Relaxed structures: P63/mmc Nb2GaC(0001) on R-3m Ca2Pt3O8(0001)

4 cells of Nb2GaC(0001) on 1 of Ca2Pt3O8(0001), with [2-1-10] along [1-210]; the film is strained by −0.4% and −0.4% in the plane and +0.4% along its normal. The learned potential PET-MAD placed the film on the substrate, for up to three pairs of terminations. DFT then relaxed up to 6 Å on each side of the interface, with the rest of the substrate held and the rest of the film rigid, and the same atoms of each slab alone.

The interface (8 C, 10 Ca, 8 Ga, 16 Nb, 40 O and 15 Pt atoms), relaxed in r2SCAN+rVV10:
97
Lattice="6.2275 0 0 -3.1138 5.3932 0 0 0 50.4" pbc="T T F"
Ca 6.223 0.005 6.73
O 1.746 1.011 7.374
O 4.475 1.016 7.37
O 3.114 3.379 7.373
O 0.001 3.599 7.449
Pt 3.113 0.012 8.438
Pt 1.563 2.697 8.438
Pt 4.664 2.698 8.438
O 3.111 1.802 9.427
O -0.001 1.978 9.514
O -1.403 4.41 9.517
O 1.402 4.41 9.515
Ca 0 0.002 10.698
Ca 0 3.596 11.304
O 0 1.61 12.451
O -1.72 4.588 12.451
O 1.72 4.588 12.451
O 3.114 1.798 12.579
Pt 1.557 0.899 13.543
Pt 4.671 0.899 13.543
Pt 3.114 3.595 13.543
O 0 0 14.507
O 3.114 0.188 14.635
O 1.72 2.603 14.635
O 4.508 2.603 14.635
Ca 0 3.595 15.768
Ca 3.114 1.798 16.421
O -1.394 2.791 17.554
O 1.394 2.791 17.554
O 0 5.205 17.554
O 0 0 17.682
Pt 0 1.798 18.646
Pt -1.557 4.494 18.646
Pt 1.557 4.494 18.646
O 0 3.595 19.61
O 1.394 0.805 19.738
O 4.833 0.805 19.738
O 3.114 3.783 19.738
Ca 3.114 1.798 20.871
Ca 0 0 21.524
O 1.72 0.993 22.657
O 4.508 0.993 22.657
O 3.114 3.408 22.657
O 0 3.595 22.785
Pt 3.114 0 23.749
Pt -1.557 2.697 23.749
Pt 1.557 2.697 23.749
O 3.114 1.798 24.713
O 0 1.986 24.841
O -1.394 4.4 24.841
O 1.394 4.4 24.841
Ca 0.069 0.022 26.098
Ca 0.01 3.573 26.481
O 2.008 4.319 27.674
O 4.248 2.647 27.862
O 0.388 1.904 28.045
O -1.342 5.053 27.976
Pt 3.48 4.038 29.028
Pt 1.938 1.29 29.108
Pt 5.048 1.44 29.182
Ca 0.385 4.046 29.259
O 2.14 2.954 30.167
O 5.841 0.022 30.314
O 3.471 0.761 30.324
O -1.367 4.102 30.828
Nb -1.301 2.465 32.132
Nb 1.844 2.476 32.118
Nb -2.814 5.137 32.143
Nb 0.186 5.173 32.166
C 0.267 1.544 33.322
C 3.374 1.553 33.343
C 1.805 4.247 33.306
C -1.284 4.219 33.437
Nb 4.929 0.617 34.591
Nb 1.813 0.652 34.617
Nb 0.272 3.309 34.604
Nb 3.365 3.328 34.61
Ga -1.29 2.426 36.776
Ga 1.824 2.426 36.776
Ga -2.847 5.123 36.776
Ga 0.267 5.123 36.776
Nb 1.821 0.628 38.945
Nb 4.935 0.628 38.945
Nb 0.265 3.325 38.945
Nb 3.378 3.325 38.945
C 0.264 1.527 40.177
C 3.378 1.527 40.177
C -1.293 4.224 40.177
C 1.821 4.224 40.177
Nb -1.292 2.426 41.406
Nb 1.822 2.426 41.406
Nb -2.849 5.122 41.406
Nb 0.265 5.122 41.406
Ga 1.827 0.625 43.514
Ga 4.941 0.625 43.514
Ga 0.27 3.321 43.514
Ga 3.384 3.321 43.514

The slab of R-3m Ca2Pt3O8(0001) alone (10 Ca, 40 O and 15 Pt atoms), relaxed in r2SCAN+rVV10:
65
Lattice="6.2275 0 0 -3.1138 5.3932 0 0 0 38.4" pbc="T T F"
Ca 6.223 0.005 7.544
O 1.746 1.011 8.189
O 4.475 1.016 8.185
O 3.114 3.379 8.188
O 0.001 3.599 8.264
Pt 3.113 0.012 9.253
Pt 1.563 2.697 9.253
Pt 4.664 2.698 9.253
O 3.111 1.802 10.242
O -0.001 1.978 10.328
O -1.403 4.41 10.332
O 1.402 4.41 10.329
Ca 0 0.002 11.513
Ca 0 3.596 12.119
O 0 1.61 13.266
O -1.72 4.588 13.266
O 1.72 4.588 13.266
O 3.114 1.798 13.394
Pt 1.557 0.899 14.358
Pt 4.671 0.899 14.358
Pt 3.114 3.595 14.358
O 0 0 15.322
O 3.114 0.188 15.449
O 1.72 2.603 15.449
O 4.508 2.603 15.449
Ca 0 3.595 16.583
Ca 3.114 1.798 17.236
O -1.394 2.791 18.369
O 1.394 2.791 18.369
O 0 5.205 18.369
O 0 0 18.497
Pt 0 1.798 19.461
Pt -1.557 4.494 19.461
Pt 1.557 4.494 19.461
O 0 3.595 20.425
O 1.394 0.805 20.552
O 4.833 0.805 20.552
O 3.114 3.783 20.552
Ca 3.114 1.798 21.686
Ca 0 0 22.339
O 1.72 0.993 23.472
O 4.508 0.993 23.472
O 3.114 3.408 23.472
O 0 3.595 23.6
Pt 3.114 0 24.564
Pt -1.557 2.697 24.564
Pt 1.557 2.697 24.564
O 3.114 1.798 25.528
O 0 1.986 25.655
O -1.394 4.4 25.655
O 1.394 4.4 25.655
Ca 0 0 26.911
Ca 0 3.596 27.334
O 0 1.696 28.657
O -1.645 4.546 28.657
O 1.646 4.546 28.657
O 3.114 1.798 28.765
Pt 1.577 0.911 29.748
Pt 4.651 0.911 29.747
Pt 3.114 3.572 29.748
Ca 0.001 3.596 30.482
O 0 0 30.683
O 3.114 0.291 30.841
O 1.809 2.551 30.841
O 4.419 2.552 30.841

The strained slab of P63/mmc Nb2GaC(0001) alone (8 C, 8 Ga and 16 Nb atoms), relaxed in r2SCAN+rVV10:
32
Lattice="6.2275 0 0 -3.1138 5.3932 0 0 0 25.6" pbc="T T F"
Nb -1.099 2.695 7.125
Nb 2.015 2.695 7.125
Nb -2.656 5.392 7.125
Nb 0.458 5.392 7.125
C 0.456 1.797 8.282
C 3.57 1.797 8.282
C -1.101 4.494 8.282
C 2.013 4.494 8.282
Nb 2.011 0.9 9.529
Nb 5.125 0.9 9.529
Nb 0.454 3.596 9.529
Nb 3.568 3.596 9.529
Ga -1.093 2.692 11.709
Ga 2.021 2.692 11.709
Ga -2.649 5.389 11.709
Ga 0.464 5.389 11.709
Nb 2.019 0.894 13.878
Nb 5.133 0.894 13.878
Nb 0.462 3.591 13.878
Nb 3.576 3.591 13.878
C 0.461 1.793 15.11
C 3.575 1.793 15.11
C -1.096 4.489 15.11
C 2.018 4.489 15.11
Nb -1.094 2.692 16.339
Nb 2.019 2.692 16.339
Nb -2.651 5.388 16.339
Nb 0.463 5.388 16.339
Ga 2.025 0.89 18.447
Ga 5.138 0.89 18.447
Ga 0.468 3.587 18.447
Ga 3.581 3.587 18.447
